Relaxed structures: C2/c CaAl4O7(100) on P212121 BaGeO3(001)

1 cell of CaAl4O7(100) on 2 of BaGeO3(001), with [001] along [010]; the film is strained by +4.8% and +3.7% in the plane and −2.9% along its normal. The learned potential PET-MAD placed the film on the substrate, for up to three pairs of terminations. DFT then relaxed up to 6 Å on each side of the interface, with the rest of the substrate held and the rest of the film rigid, and the same atoms of each slab alone.

The strained slab of C2/c CaAl4O7(100) alone (24 Al, 6 Ca and 42 O atoms), relaxed in r2SCAN+rVV10:
72
Lattice="0 5.7 0 -9.1875 0 0 0 0 30.24" pbc="T T F"
O -6.645 4.518 6.625
Ca -8.697 5.384 7.221
O -3.967 0.385 7.429
O -1.553 4.281 7.386
O -1.143 1.227 7.532
Al -5.532 5.493 7.627
Al -6.732 3.105 7.8
Al -2.383 0.022 7.941
Al -0.906 2.844 8.11
O -6.608 1.245 8.245
O -8.402 3.283 8.164
O -5.466 4 8.672
O -1.437 2.704 9.804
O -2.21 5.561 9.784
Al -7.05 1.204 10.112
Al -5.438 4.036 10.409
O -8.67 0.619 10.482
Al -1.184 1.102 10.61
Al -2.269 3.989 10.703
O -6.66 2.792 10.786
O -5.943 5.686 10.784
O -3.909 3.51 11.021
O -1.942 1.546 12.139
Ca -4.417 1.553 12.139
Ca -8.059 4.39 12.133
O -1.341 4.394 12.134
O -6.661 0.214 13.495
O -8.583 2.501 13.542
O -5.795 3.06 13.497
O -3.886 5.352 13.54
Al -1.083 2.026 13.601
Al -2.198 4.884 13.595
Al -7.018 1.87 14.033
Al -5.449 4.721 14.035
O -1.169 0.406 14.441
O -2.108 3.262 14.439
O -6.714 1.765 15.799
O -5.769 4.609 15.799
Al -0.863 0.298 16.207
Al -2.43 3.148 16.202
Al -6.797 0.144 16.637
Al -5.681 2.986 16.642
O -1.218 1.955 16.744
O -3.993 2.514 16.694
O -2.083 4.807 16.743
O -8.484 5.366 16.696
O -5.935 0.621 18.098
Ca -3.466 0.617 18.098
Ca -9.011 3.48 18.104
O -6.536 3.473 18.104
O -3.968 4.351 19.213
O -1.937 2.182 19.454
Al -5.606 3.874 19.537
O -1.225 5.076 19.451
Al -6.698 1.062 19.63
O -8.397 1.551 19.779
Al -2.442 3.832 19.836
Al -0.834 0.962 20.131
O -6.438 5.159 20.432
O -5.668 2.303 20.452
O -2.412 3.87 21.572
O -1.264 0.939 22.002
O -8.669 4.592 22.061
Al -6.973 5.017 22.127
Al -5.491 2.14 22.296
Al -1.15 4.774 22.442
Al -2.35 2.377 22.616
O -6.728 0.934 22.702
O -3.909 1.773 22.808
O -6.333 3.575 22.844
Ca -8.39 2.46 22.949
O -1.232 3.351 23.616
